Relaxed point defects in GeTeSe (P21/m)

Each is one defect in a periodic cell, named by the atoms that it adds and removes. Nearby atoms may have rearranged, and its site needn't be the most stable one. Unless it was free, the lattice is the bulk crystal's, which may come from another functional.

One Ge vacancy (Ge23Se24Te24), relaxed in r2SCAN+rVV10:
71
Lattice="7.8507 -7.7937 -6.7484 7.8507 7.7937 -6.7484 -13.0081 0 27.0109" pbc="T T T"
Te 12.865 0.974 -10.023
Se 9.352 -2.996 -7.113
Se 9.423 0.974 -7.113
Se 9.352 4.945 -7.113
Ge 7.638 0.974 -5.357
Ge 7.559 -2.92 -5.34
Ge 7.559 4.868 -5.34
Te 8.998 -0.969 -3.553
Te 8.998 2.918 -3.553
Te 4.985 -2.911 -3.229
Te 4.949 0.974 -3.225
Te 4.985 4.86 -3.229
Ge 6.388 -4.88 -1.416
Ge 6.389 -0.963 -1.418
Ge 6.389 2.912 -1.418
Se 1.536 0.974 -0.436
Se 7.699 0.974 -0.348
Se 4.57 -4.842 0.346
Se 4.572 -0.947 0.34
Se 4.572 2.895 0.34
Se 4.57 6.791 0.346
Ge 5.876 -2.894 1.405
Ge 5.896 0.974 1.419
Te 1.189 -0.975 3.112
Te 1.189 2.923 3.112
Te 3.225 -6.82 3.573
Te 3.215 -2.887 3.586
Te 3.268 0.974 3.568
Te 3.215 4.836 3.586
Ge -1.463 -0.966 5.332
Ge 4.596 -0.952 5.406
Ge 4.596 2.9 5.406
Se -0.166 -2.942 6.4
Se -0.17 0.974 6.417
Se -0.166 4.89 6.4
Se 2.87 -4.87 7.15
Se 2.821 -0.97 7.174
Se 2.821 2.918 7.174
Ge -1.975 -2.951 8.153
Ge -2.001 0.974 8.168
Ge 4.14 0.974 8.253
Te -0.553 -4.856 9.953
Te -0.604 -0.976 9.996
Te -0.604 2.924 9.996
Te -0.553 6.804 9.953
Te 1.516 -2.856 10.362
Te 1.487 0.974 10.455
Ge -3.168 -0.97 12.123
Ge -3.168 2.919 12.123
Se -1.926 -6.82 13.212
Se -1.905 -2.966 13.163
Se -1.861 0.974 13.201
Se -1.905 4.914 13.163
Se -4.981 -0.975 13.899
Se 1.07 -1.082 14.063
Ge -3.689 -2.936 14.956
Ge -3.682 0.974 14.952
Ge -3.689 4.884 14.956
Te -2.277 -4.849 16.773
Te -2.248 -0.962 16.753
Te -2.248 2.91 16.753
Te -6.334 -2.99 17.111
Te -6.336 0.974 17.053
Ge -4.906 -0.999 18.834
Ge -4.906 2.947 18.834
Ge -5.09 -4.993 19.112
Ge -5.09 6.941 19.112
Se -6.694 -0.934 20.617
Se -6.694 2.883 20.617
Se -6.781 -4.764 20.811
Te -10.128 -0.996 23.522
